Relaxed surfaces of ZrMoN (P4/nmm)

Miller indices refer to the conventional cell with roughly a = 3.2 Å, c = 7.8 Å. A slab's termination, or an adsorbate's site, needn't be the most stable one. Unless it was free, the lattice is the bulk crystal's, which may come from another functional.

A (212) slab (32 Mo, 32 N and 32 Zr atoms), relaxed in r2SCAN+rVV10:
96
Lattice="8.4278 0 0 -2.4436 14.141 0 0 0 25.8242" pbc="T T F"
N -0.054 13.311 7.669
N 6.789 7.899 7.816
Zr 0.703 11.488 8.237
Mo 4.596 2.659 8.306
Zr 2.015 4.322 8.299
Mo 3.284 9.793 8.281
Zr -1.963 13.056 8.343
Zr -0.914 6.017 8.362
Mo 4.991 7.904 8.376
Mo 6.207 0.805 8.461
N 2.516 2.34 8.808
N 1.355 9.336 8.772
N 0.003 4.011 8.88
N -1.278 11.088 8.919
Zr 3.215 0.243 9.33
Mo 4.597 5.516 9.453
Zr 2.061 7.323 9.475
Zr -0.741 8.981 9.517
Mo 3.356 12.592 9.468
Zr 0.429 1.969 9.64
Mo 6.428 3.633 9.678
Mo 5.181 10.702 9.706
N 1.284 12.271 10.134
N 2.518 5.155 10.157
N -0.064 6.908 10.167
N -1.298 13.984 10.183
Mo 5.72 1.358 10.791
Zr 3.337 3.11 10.849
Mo 4.516 8.448 10.818
Zr 2.1 10.201 10.837
Zr 0.411 4.82 11.019
Mo 6.35 6.566 11.004
Zr -0.812 11.872 11.039
Mo 5.127 13.624 10.988
N 3.706 0.993 11.526
N 2.488 8.069 11.517
N 1.19 2.744 11.563
N -0.029 9.814 11.562
Mo 5.745 4.258 12.142
Mo 4.523 11.336 12.129
Zr 3.295 6.027 12.155
Zr 2.055 13.114 12.163
Zr 1.618 0.646 12.3
Zr 0.389 7.719 12.297
Mo 6.384 9.459 12.349
Mo 7.592 2.4 12.36
N 3.709 3.909 12.907
N 1.179 5.674 12.917
N 2.484 10.99 12.893
N -0.04 12.734 12.931
Mo 6.931 0.123 13.475
Zr 4.498 1.864 13.527
Mo 5.723 7.183 13.464
Zr 3.269 8.936 13.525
Zr 1.593 3.556 13.669
Mo -0.858 5.324 13.683
Zr 0.389 10.61 13.662
Mo -2.079 12.388 13.695
N 2.399 1.514 14.307
N 3.697 6.839 14.261
N 1.181 8.59 14.298
N 2.473 13.909 14.262
Mo 6.965 3.017 14.82
Zr 4.476 4.763 14.805
Mo 5.745 10.099 14.836
Zr 3.256 11.851 14.785
Mo 0.371 1.135 15.006
Zr 1.55 6.473 14.976
Mo -0.833 8.224 15.033
Zr 0.344 13.522 14.987
N 3.742 9.74 15.641
N 4.951 2.675 15.657
N 2.369 4.427 15.668
N 1.16 11.452 15.691
Mo 6.887 5.949 16.146
Mo 5.691 13.021 16.119
Zr 4.458 7.613 16.184
Zr 5.628 0.602 16.307
Zr 2.826 2.259 16.349
Mo 0.29 4.067 16.371
Mo -0.912 11.131 16.357
Zr 1.672 9.339 16.494
N 4.884 5.572 16.944
N 3.721 12.636 16.905
N 2.372 7.243 17.016
N 3.533 0.246 17.052
Mo -0.104 1.678 17.448
Mo -1.32 8.778 17.363
Zr 5.801 3.566 17.462
Zr 2.872 5.26 17.526
Mo 0.291 6.923 17.518
Zr 4.407 10.668 17.481
Mo -0.841 13.93 17.543
Zr 1.741 12.235 17.587
N 6.526 1.684 18.008
N 2.498 10.412 18.155

A (100) slab (20 Mo, 20 N and 20 Zr atoms), relaxed in r2SCAN+rVV10:
60
Lattice="6.4178 0 0 0 7.793 0 0 0 31.0444" pbc="T T F"
N 5.616 6.754 7.59
Zr 5.616 1.063 7.687
Mo 5.616 4.585 7.756
N 0.747 1.061 9.057
N 4.066 1.061 9.057
Mo 0.728 3.281 9.15
Mo 4.086 3.281 9.15
Zr 0.727 6.587 9.17
Zr 4.087 6.587 9.17
Zr 2.407 1.201 10.627
Mo 5.616 4.544 10.713
Mo 2.407 4.583 10.703
N 2.407 6.761 10.668
N 5.616 6.76 10.707
Zr 5.616 1.284 10.787
N 0.822 1.041 12.299
N 3.991 1.041 12.299
Mo 0.817 3.224 12.324
Mo 3.996 3.224 12.324
Zr 0.81 6.576 12.324
Zr 4.003 6.576 12.324
Zr 2.407 1.22 13.907
Zr 5.616 1.217 13.936
Mo 2.407 4.546 13.922
Mo 5.616 4.54 13.909
N 2.407 6.739 13.923
N 5.616 6.737 13.926
N 0.802 1.038 15.522
N 4.011 1.038 15.522
Mo 0.802 3.231 15.522
Mo 4.011 3.231 15.522
Zr 0.802 6.556 15.522
Zr 4.011 6.556 15.522
Zr 2.407 1.217 17.109
Zr 5.616 1.22 17.137
Mo 2.407 4.54 17.135
Mo 5.616 4.546 17.122
N 2.407 6.737 17.118
N 5.616 6.739 17.122
N 0.782 1.041 18.746
N 4.031 1.041 18.746
Mo 0.787 3.224 18.721
Mo 4.026 3.224 18.721
Zr 0.794 6.576 18.72
Zr 4.019 6.576 18.72
Zr 2.407 1.284 20.257
Mo 2.407 4.544 20.332
Mo 5.616 4.583 20.341
N 2.407 6.76 20.337
Zr 5.616 1.201 20.418
N 5.616 6.761 20.377
Mo 0.877 3.281 21.894
Mo 3.937 3.281 21.894
Zr 0.878 6.587 21.874
Zr 3.936 6.587 21.874
N 0.858 1.061 21.987
N 3.956 1.061 21.987
Mo 2.407 4.585 23.288
Zr 2.407 1.063 23.357
N 2.407 6.754 23.455

A (212) slab (16 Mo, 16 N and 16 Zr atoms), relaxed in r2SCAN+rVV10 with the first 18 atoms held:
48
Lattice="7.1753 0 0 1.4351 8.3047 0 0 0 25.2355" pbc="T T F"
N 0.359 1.124 11.002
N 2.511 3.339 10.951
Mo 6.817 5.893 11.54
Zr 4.664 3.75 11.565
Zr 2.511 1.209 11.736
Mo 1.794 7.371 11.76
N 4.664 1.62 12.349
N 6.817 3.835 12.298
Zr 1.794 4.246 12.911
Mo 3.946 6.389 12.887
Zr 6.817 1.705 13.082
Mo 6.099 7.867 13.107
N 3.946 4.331 13.645
N 1.794 2.116 13.696
Mo 8.252 6.885 14.233
Zr 6.099 4.742 14.258
Zr 3.946 2.201 14.429
Mo 1.794 0.058 14.454
Zr 6.124 2.214 7.706
Mo 1.046 4.452 7.714
Mo 3.121 5.733 7.825
Zr 5.453 7.853 7.827
N 1.016 2.364 8.204
N 6.073 0.17 8.286
Mo 5.365 4.934 8.841
Zr 3.148 2.743 8.898
Zr 1.011 0.269 9.051
Mo 7.554 6.441 9.089
N 3.206 0.612 9.594
N 5.371 2.847 9.565
Mo 2.505 5.377 10.192
Zr 7.525 3.306 10.253
Zr 5.353 0.721 10.426
Mo 4.658 6.878 10.392
N 6.113 2.619 15.117
N 1.081 4.852 15.067
Mo 5.376 7.316 15.542
Mo 6.061 0.501 15.748
Zr 3.239 5.17 15.722
Zr 1.089 2.734 15.932
N 5.371 5.323 16.328
N 3.25 3.039 16.461
Mo 2.622 7.995 16.838
Mo 3.364 1.043 16.943
Zr 5.447 3.331 17.024
Zr 7.545 5.657 16.985
N 2.338 6.218 17.397
N 7.369 3.704 17.58

A (101) slab (10 Mo, 10 N and 10 Zr atoms), relaxed in r2SCAN+rVV10:
30
Lattice="3.2089 0 0 0 8.4278 0 0 0 29.2827" pbc="T T F"
Zr 2.407 5.349 7.7
Mo 0.802 2.698 8.278
N 2.407 7.27 8.484
N 0.802 4.747 9.032
Mo 2.407 0.865 9.087
Zr 0.802 6.826 9.941
Zr 2.407 3.944 10.5
Mo 0.802 1.466 11.123
N 2.407 6.043 11.364
N 0.802 3.481 12.025
Mo 2.407 8.073 12.168
Zr 0.802 5.6 12.916
Zr 2.407 2.709 13.424
Mo 0.802 0.246 14.14
N 2.407 4.804 14.31
N 0.802 2.277 14.972
Mo 2.407 6.836 15.142
Zr 0.802 4.372 15.858
Zr 2.407 1.481 16.367
Mo 0.802 7.436 17.114
N 2.407 3.6 17.257
N 0.802 1.039 17.919
Mo 2.407 5.615 18.16
Zr 0.802 3.137 18.783
Zr 2.407 0.255 19.342
Mo 0.802 6.217 20.196
N 2.407 2.334 20.251
N 0.802 8.239 20.799
Mo 2.407 4.383 21.004
Zr 0.802 1.732 21.583
